Relaxed crystal structures

Nb2PdS5 (C2/m), relaxed in r2SCAN:
{"group": "C2/m", "cell": {"a": 12.426, "b": 3.307, "c": 15.882, "beta": 109.09}, "sites": [["Pd", "2a", 0, 0, 0], ["Pd", "2c", 0, 0, 0.5], ["Nb", "4i", 0.1421, 0, 0.3748], ["Nb", "4i", 0.4335, 0, 0.8184], ["S", "4i", 0.0836, 0, 0.8877], ["S", "4i", 0.1692, 0, 0.1207], ["S", "4i", 0.2578, 0, 0.689], ["S", "4i", 0.3552, 0, 0.4981], ["S", "4i", 0.4892, 0, 0.3059]]}

Nb6PdGa (Pm-3), relaxed in r2SCAN:
{"group": "Pm-3", "cell": {"a": 5.169}, "sites": [["Nb", "6f", 0.2485, 0, 0.5], ["Pd", "1a", 0, 0, 0], ["Ga", "1b", 0.5, 0.5, 0.5]]}

Pd2NbAl (P4/mmm), relaxed in r2SCAN:
{"group": "P4/mmm", "cell": {"a": 2.868, "c": 7.34}, "sites": [["Pd", "2g", 0, 0, 0.2818], ["Nb", "1c", 0.5, 0.5, 0], ["Al", "1d", 0.5, 0.5, 0.5]]}

Pd2NbAl (Fm-3m), relaxed in r2SCAN:
{"group": "Fm-3m", "cell": {"a": 6.308}, "sites": [["Pd", "8c", 0.25, 0.25, 0.25], ["Nb", "4a", 0, 0, 0], ["Al", "4b", 0.5, 0.5, 0.5]]}

Nb2Pd5Pt5 (C2/m), relaxed in r2SCAN:
{"group": "C2/m", "cell": {"a": 11.781, "b": 3.924, "c": 8.854, "beta": 115.78}, "sites": [["Nb", "4i", 0.0855, 0, 0.7545], ["Pd", "2a", 0, 0, 0], ["Pd", "4i", 0.1651, 0, 0.5018], ["Pd", "4i", 0.2546, 0, 0.2537], ["Pt", "2d", 0, 0.5, 0.5], ["Pt", "4i", 0.3328, 0, 0.998], ["Pt", "4i", 0.4243, 0, 0.7494]]}

NbPd5Ag2 (I4/mmm), relaxed in r2SCAN:
{"group": "I4/mmm", "cell": {"a": 4.001, "c": 15.699}, "sites": [["Nb", "2a", 0, 0, 0], ["Pd", "2b", 0, 0, 0.5], ["Pd", "8g", 0, 0.5, 0.1187], ["Ag", "4e", 0, 0, 0.2529]]}

NbPd6In (P4/mmm), relaxed in r2SCAN:
{"group": "P4/mmm", "cell": {"a": 3.965, "c": 7.948}, "sites": [["Nb", "1a", 0, 0, 0], ["Pd", "1c", 0.5, 0.5, 0], ["Pd", "1d", 0.5, 0.5, 0.5], ["Pd", "4i", 0, 0.5, 0.2391], ["In", "1b", 0, 0, 0.5]]}

NbPd6In (P4/mmm), relaxed in r2SCAN:
{"group": "P4/mmm", "cell": {"a": 3.999, "c": 7.85}, "sites": [["Nb", "1a", 0, 0, 0], ["Pd", "1c", 0.5, 0.5, 0], ["Pd", "1b", 0, 0, 0.5], ["Pd", "4i", 0, 0.5, 0.2386], ["In", "1d", 0.5, 0.5, 0.5]]}
